Relaxed surfaces of LiCr4Se5 (I4/m)

Miller indices refer to the conventional cell with roughly a = 8.4 Å, c = 5.3 Å. A slab's termination, or an adsorbate's site, needn't be the most stable one. Unless it was free, the lattice is the bulk crystal's, which may come from another functional.

A (001) slab (16 Cr, 4 Li and 20 Se atoms, net moment 60 μB), relaxed in r2SCAN+rVV10:
40
Lattice="8.3819 0 0 0 8.3819 0 0 0 22.1948" pbc="T T F"
Se 4.191 4.191 6.862
Se 5.762 0.874 7.14
Se 0.874 2.619 7.14
Se 7.508 5.762 7.14
Se 2.619 7.508 7.14
Li 0 0 7.238
Cr 3.342 1.712 7.199
Cr 6.67 3.342 7.199
Cr 1.712 5.039 7.199
Cr 5.039 6.67 7.199
Li 4.191 4.191 9.63
Cr 5.887 0.848 9.732
Cr 0.848 2.495 9.732
Cr 7.534 5.887 9.732
Cr 2.495 7.534 9.732
Se 0 0 9.803
Se 3.279 1.603 9.866
Se 6.779 3.279 9.866
Se 1.603 5.103 9.866
Se 5.103 6.779 9.866
Se 5.794 0.912 12.329
Se 0.912 2.588 12.329
Se 7.47 5.794 12.329
Se 2.588 7.47 12.329
Se 4.191 4.191 12.392
Cr 3.343 1.696 12.463
Cr 6.686 3.343 12.463
Cr 1.696 5.039 12.463
Cr 5.039 6.686 12.463
Li 0 0 12.565
Cr 5.903 0.849 14.996
Cr 0.849 2.479 14.996
Li 4.191 4.191 14.957
Cr 7.533 5.903 14.996
Cr 2.479 7.533 14.996
Se 3.317 1.572 15.055
Se 6.81 3.317 15.055
Se 1.572 5.065 15.055
Se 5.065 6.81 15.055
Se 0 0 15.332

A (310) slab (16 Cr, 4 Li and 20 Se atoms, net moment 60 μB), relaxed in r2SCAN+rVV10 with the first 20 atoms held:
40
Lattice="5.2765 0 0 2.6383 13.2529 0 0 0 22.4345" pbc="T T F"
Se 5.277 7.911 9.791
Li 0 0 9.892
Se 2.638 0 9.892
Cr 2.638 2.624 9.873
Se 5.277 2.752 9.852
Cr 5.277 5.32 9.865
Cr 2.638 7.933 9.919
Se 2.638 10.501 9.932
Cr 5.277 10.629 9.911
Se 2.638 5.342 9.993
Se 2.638 2.61 12.441
Cr 2.638 0.019 12.516
Se 2.638 7.952 12.543
Li 5.277 7.952 12.543
Cr 2.638 10.576 12.524
Se 5.277 10.704 12.502
Se 5.277 0.04 12.644
Cr 5.277 2.632 12.569
Se 5.277 5.2 12.583
Cr 2.638 5.328 12.561
Se 2.638 13.241 6.869
Se 2.638 2.517 7.295
Cr 5.277 2.611 7.254
Li 2.638 5.308 7.287
Se 5.277 5.274 7.257
Cr 5.277 7.885 7.294
Se 2.638 8.108 7.262
Se 5.277 10.608 7.288
Cr 2.638 10.679 7.285
Cr 5.277 13.228 7.304
Cr 5.277 0.067 15.141
Li 2.638 2.644 15.148
Se 2.638 5.435 15.14
Cr 2.638 7.977 15.13
Cr 5.277 10.525 15.149
Se 2.638 10.597 15.147
Se 5.277 2.678 15.177
Cr 5.277 5.341 15.181
Se 5.277 13.097 15.173
Se 5.277 7.964 15.565

A (100) slab (24 Cr, 6 Li and 30 Se atoms, net moment 90 μB), relaxed in r2SCAN+rVV10 with the first 24 atoms held:
60
Lattice="5.2765 0 0 0 16.7638 0 0 0 26.8528" pbc="T T F"
Se 0 4.191 11.331
Li 2.638 4.191 11.331
Se 0 12.573 11.331
Li 2.638 12.573 11.331
Se 2.638 1.593 12.239
Cr 0 1.708 12.178
Se 2.638 9.975 12.239
Cr 0 10.09 12.178
Se 0 7.473 12.924
Se 0 15.855 12.924
Cr 2.638 7.534 13.039
Cr 2.638 15.916 13.039
Cr 0 5.038 13.814
Cr 0 13.42 13.814
Se 2.638 5.099 13.929
Se 2.638 13.481 13.929
Se 0 2.598 14.613
Se 0 10.98 14.613
Cr 2.638 2.483 14.674
Cr 2.638 10.865 14.674
Li 0 0 15.522
Se 2.638 0 15.522
Li 0 8.382 15.522
Se 2.638 8.382 15.522
Li 0 16.524 7.249
Se 2.638 16.521 7.196
Se 0 5.761 8.051
Se 0 14.076 8.094
Cr 2.638 14.204 8.103
Cr 2.638 5.567 8.296
Se 2.638 3.092 8.519
Se 2.638 11.623 8.469
Cr 0 3.355 8.884
Cr 0 11.713 8.913
Cr 2.638 0.75 9.499
Cr 2.638 9.377 9.645
Se 0 0.879 9.736
Se 0 9.286 9.712
Cr 0 6.672 10.442
Se 2.638 6.926 10.401
Cr 0 15.023 10.473
Se 2.638 15.178 10.548
Se 0 5.777 16.305
Cr 2.638 5.931 16.379
Cr 2.638 14.282 16.41
Se 0 14.029 16.452
Se 2.638 3.311 17.117
Se 2.638 11.668 17.141
Cr 0 11.578 17.208
Cr 0 3.441 17.354
Cr 2.638 9.242 17.94
Cr 2.638 0.836 17.969
Se 0 1.099 18.334
Se 0 9.331 18.384
Cr 0 15.388 18.557
Cr 0 6.751 18.75
Se 2.638 6.879 18.759
Se 2.638 15.194 18.802
Li 2.638 4.431 19.604
Se 0 4.434 19.657

A (112) slab (20 Cr, 5 Li and 25 Se atoms, net moment 75 μB), relaxed in r2SCAN+rVV10:
50
Lattice="6.4876 0 0 0 11.8538 0 0 0 26.7249" pbc="T T F"
Se 4.77 1.131 7.261
Cr 5.73 10.791 7.897
Se 1.586 11.697 7.994
Se 0.058 8.435 8.135
Cr 0.272 1.912 8.463
Li 1.173 6.121 8.695
Se 2.171 3.517 9.049
Cr 2.16 9.467 9.075
Cr 3.364 1.18 9.364
Se 3.348 7.172 9.561
Cr 4.242 4.793 10.026
Se 4.25 10.646 10.013
Cr 5.471 8.293 10.437
Se 5.367 2.551 10.478
Se 6.415 5.912 10.901
Li 0.034 11.796 11.039
Cr 1.077 3.59 11.403
Se 1.082 9.399 11.513
Se 2.254 1.163 11.868
Cr 2.2 7.1 11.879
Cr 3.258 10.698 12.443
Se 3.104 4.728 12.464
Cr 4.343 2.356 12.875
Se 4.345 8.415 12.9
Se 5.415 0 13.362
Li 5.415 5.927 13.362
Se 6.485 3.439 13.825
Cr 6.487 9.498 13.85
Cr 1.084 1.156 14.282
Se 1.237 7.126 14.261
Cr 2.142 4.753 14.846
Se 2.088 10.69 14.857
Se 3.26 2.455 15.212
Cr 3.265 8.264 15.322
Li 4.308 0.058 15.686
Se 4.414 5.942 15.824
Se 5.462 9.303 16.247
Cr 5.358 3.561 16.288
Se 0.092 1.207 16.712
Cr 0.099 7.06 16.699
Se 0.994 4.682 17.164
Cr 0.978 10.674 17.361
Cr 2.182 2.387 17.65
Se 2.171 8.337 17.676
Li 3.169 5.733 18.03
Cr 4.069 9.942 18.262
Se 4.284 3.419 18.59
Se 2.756 0.157 18.731
Cr 5.099 1.063 18.828
Se 6.06 10.723 19.464
